Relaxed structures: P4/nmm SnO(001) on P42/nmc HfO2(100)

4 cells of SnO(001) on 3 of HfO2(100), with [110] along [001]; the film is strained by −0.4% and −4.1% in the plane and +1.8% along its normal. The learned potential PET-MAD placed the film on the substrate, for up to three pairs of terminations. DFT then relaxed up to 6 Å on each side of the interface, with the rest of the substrate held and the rest of the film rigid, and the same atoms of each slab alone.

The interface (33 Hf, 106 O and 40 Sn atoms), relaxed in r2SCAN+rVV10:
179
Lattice="0 5.1523 0 -10.6927 0 0 0 0 57.6" pbc="T T F"
O -8.911 0.911 7.278
O -5.347 0.911 7.278
O -1.782 0.911 7.278
O -8.912 3.343 7.344
O -5.348 3.343 7.344
O -1.783 3.343 7.344
Hf -7.129 2.046 7.618
Hf -3.565 2.046 7.618
Hf -0.001 2.046 7.618
Hf -8.91 4.676 8.883
Hf -5.346 4.676 8.883
Hf -1.782 4.676 8.883
O -10.692 0.693 9.13
O -7.127 0.693 9.13
O -3.563 0.693 9.13
O -7.129 3.313 9.177
O -3.565 3.313 9.177
O -0.001 3.313 9.177
O -8.912 4.135 10.943
O -5.348 4.135 10.943
O -1.784 4.135 10.943
O -8.91 1.568 11.099
O -5.346 1.568 11.099
O -1.782 1.568 11.099
Hf -10.691 2.522 11.11
Hf -7.126 2.522 11.11
Hf -3.562 2.522 11.11
Hf -8.911 0 12.783
Hf -5.346 0 12.783
Hf -1.782 0 12.783
O -7.128 1.038 12.783
O -3.564 1.038 12.783
O 0 1.038 12.783
O -7.128 3.615 12.783
O -3.564 3.615 12.783
O 0 3.615 12.783
O -8.911 1.538 14.565
O -5.346 1.538 14.565
O -1.782 1.538 14.565
Hf -7.128 2.576 14.565
Hf -3.564 2.576 14.565
Hf 0 2.576 14.565
O -8.911 4.114 14.565
O -5.346 4.114 14.565
O -1.782 4.114 14.565
Hf -8.911 0 16.347
Hf -5.346 0 16.347
Hf -1.782 0 16.347
O -7.128 1.038 16.347
O -3.564 1.038 16.347
O 0 1.038 16.347
O -7.128 3.615 16.347
O -3.564 3.615 16.347
O 0 3.615 16.347
O -8.911 1.538 18.129
O -5.346 1.538 18.129
O -1.782 1.538 18.129
Hf -7.128 2.576 18.129
Hf -3.564 2.576 18.129
Hf 0 2.576 18.129
O -8.911 4.114 18.129
O -5.346 4.114 18.129
O -1.782 4.114 18.129
Hf -8.911 0 19.911
Hf -5.346 0 19.911
Hf -1.782 0 19.911
O -7.128 1.038 19.911
O -3.564 1.038 19.911
O 0 1.038 19.911
O -7.128 3.615 19.911
O -3.564 3.615 19.911
O 0 3.615 19.911
O -8.916 1.567 21.601
O -5.34 1.567 21.601
O -1.782 1.566 21.607
Hf -7.128 2.514 21.586
Hf -3.561 2.53 21.603
Hf -0.003 2.53 21.603
O -8.923 4.134 21.736
O -5.334 4.134 21.736
O -1.782 4.132 21.753
O -7.128 0.757 23.494
O -10.679 3.365 23.528
O -7.128 3.378 23.479
O -3.577 3.365 23.527
O -3.561 0.746 23.561
O -0.003 0.746 23.562
Hf -8.914 4.733 23.765
Hf -5.342 4.733 23.765
Hf -1.782 4.738 23.79
Hf -7.128 2.104 25.017
Hf -10.686 2.107 25.102
Hf -3.57 2.107 25.102
O -8.867 3.417 25.335
O -5.389 3.417 25.335
O -1.782 3.415 25.341
O -8.888 0.966 25.362
O -5.367 0.966 25.362
O -1.782 0.977 25.393
Sn -7.121 4.881 27.987
Sn -9.948 2.257 28.259
Sn -4.294 2.257 28.256
Sn -1.772 4.816 28.305
O -8.478 3.575 29.176
O -5.762 3.576 29.175
O -8.481 1.007 29.255
O -5.759 1.008 29.253
O -3.108 0.958 29.539
O -0.44 0.958 29.544
O -3.116 3.525 29.542
O -0.432 3.525 29.546
Sn -7.12 2.305 30.374
Sn -9.704 4.836 30.558
Sn -4.536 4.837 30.556
Sn -1.775 2.244 30.729
Sn -9.792 2.263 33.108
Sn -4.446 2.263 33.108
Sn -7.119 4.839 33.108
Sn -1.772 4.839 33.108
O -8.455 0.975 34.288
O -5.784 0.976 34.287
O -3.109 0.975 34.288
O -0.438 0.976 34.287
O -8.457 3.552 34.287
O -5.782 3.551 34.288
O -3.111 3.552 34.287
O -0.436 3.551 34.288
Sn -7.119 2.264 35.467
Sn -1.773 2.264 35.467
Sn -9.792 4.84 35.467
Sn -4.446 4.84 35.467
Sn -9.792 2.263 37.965
Sn -4.446 2.263 37.965
Sn -7.119 4.839 37.965
Sn -1.772 4.839 37.965
O -8.455 0.975 39.144
O -5.784 0.976 39.144
O -3.109 0.975 39.144
O -0.438 0.976 39.144
O -8.457 3.552 39.144
O -5.782 3.551 39.144
O -3.111 3.552 39.144
O -0.436 3.551 39.144
Sn -7.119 2.264 40.323
Sn -1.773 2.264 40.323
Sn -9.792 4.84 40.323
Sn -4.446 4.84 40.323
Sn -9.792 2.263 42.821
Sn -4.446 2.263 42.821
Sn -7.119 4.839 42.821
Sn -1.772 4.839 42.821
O -8.455 0.975 44.001
O -5.784 0.976 44
O -3.109 0.975 44.001
O -0.438 0.976 44
O -8.457 3.552 44
O -5.782 3.551 44.001
O -3.111 3.552 44
O -0.436 3.551 44.001
Sn -7.119 2.264 45.18
Sn -1.773 2.264 45.18
Sn -9.792 4.84 45.18
Sn -4.446 4.84 45.18
Sn -9.791 2.271 47.776
Sn -4.445 2.271 47.776
Sn -7.118 4.848 47.776
Sn -1.772 4.848 47.776
O -8.456 0.985 48.956
O -5.783 0.984 48.954
O -3.109 0.985 48.956
O -0.437 0.984 48.954
O -8.456 3.561 48.954
O -5.782 3.561 48.956
O -3.11 3.561 48.954
O -0.436 3.561 48.956
Sn -7.117 2.272 50.147
Sn -1.77 2.272 50.147
Sn -9.79 4.848 50.147
Sn -4.443 4.848 50.147

The strained slab of P4/nmm SnO(001) alone (40 O and 40 Sn atoms), relaxed in r2SCAN+rVV10:
80
Lattice="0 5.1523 0 -10.6927 0 0 0 0 35.84" pbc="T T F"
Sn -9.793 2.278 6.956
Sn -4.447 2.278 6.956
Sn -7.12 4.854 6.956
Sn -1.774 4.854 6.956
O -8.457 0.99 8.14
O -5.784 0.99 8.141
O -3.111 0.989 8.141
O -0.437 0.989 8.14
O -8.457 3.566 8.14
O -5.785 3.566 8.14
O -3.11 3.566 8.141
O -0.438 3.566 8.14
Sn -7.121 2.277 9.321
Sn -1.774 2.277 9.321
Sn -9.793 4.854 9.321
Sn -4.447 4.853 9.321
Sn -9.793 2.274 11.885
Sn -4.447 2.274 11.885
Sn -7.12 4.85 11.885
Sn -1.774 4.85 11.885
O -8.457 0.986 13.064
O -5.786 0.986 13.064
O -3.11 0.986 13.064
O -0.439 0.986 13.064
O -8.459 3.563 13.064
O -5.784 3.562 13.064
O -3.113 3.563 13.064
O -0.437 3.562 13.064
Sn -7.12 2.275 14.244
Sn -1.774 2.275 14.244
Sn -9.794 4.851 14.244
Sn -4.447 4.851 14.244
Sn -9.793 2.274 16.741
Sn -4.447 2.274 16.741
Sn -7.12 4.85 16.741
Sn -1.774 4.85 16.741
O -8.457 0.986 17.921
O -5.786 0.986 17.92
O -3.11 0.986 17.921
O -0.439 0.986 17.92
O -8.459 3.563 17.92
O -5.784 3.562 17.921
O -3.113 3.563 17.92
O -0.437 3.562 17.921
Sn -7.12 2.275 19.1
Sn -1.774 2.275 19.1
Sn -9.794 4.851 19.1
Sn -4.447 4.851 19.1
Sn -9.793 2.274 21.598
Sn -4.447 2.274 21.598
Sn -7.12 4.85 21.598
Sn -1.774 4.85 21.598
O -8.457 0.986 22.777
O -5.786 0.986 22.777
O -3.11 0.986 22.777
O -0.439 0.986 22.777
O -8.459 3.563 22.777
O -5.784 3.562 22.777
O -3.113 3.563 22.777
O -0.437 3.562 22.777
Sn -7.12 2.275 23.957
Sn -1.774 2.275 23.957
Sn -9.794 4.851 23.957
Sn -4.447 4.851 23.957
Sn -9.793 2.282 26.552
Sn -4.447 2.282 26.552
Sn -7.12 4.859 26.552
Sn -1.773 4.859 26.552
O -8.457 0.996 27.733
O -5.785 0.995 27.731
O -3.111 0.996 27.733
O -0.438 0.995 27.731
O -8.458 3.571 27.731
O -5.784 3.572 27.733
O -3.111 3.571 27.731
O -0.437 3.572 27.733
Sn -7.118 2.283 28.923
Sn -1.772 2.283 28.923
Sn -9.791 4.859 28.923
Sn -4.445 4.859 28.923
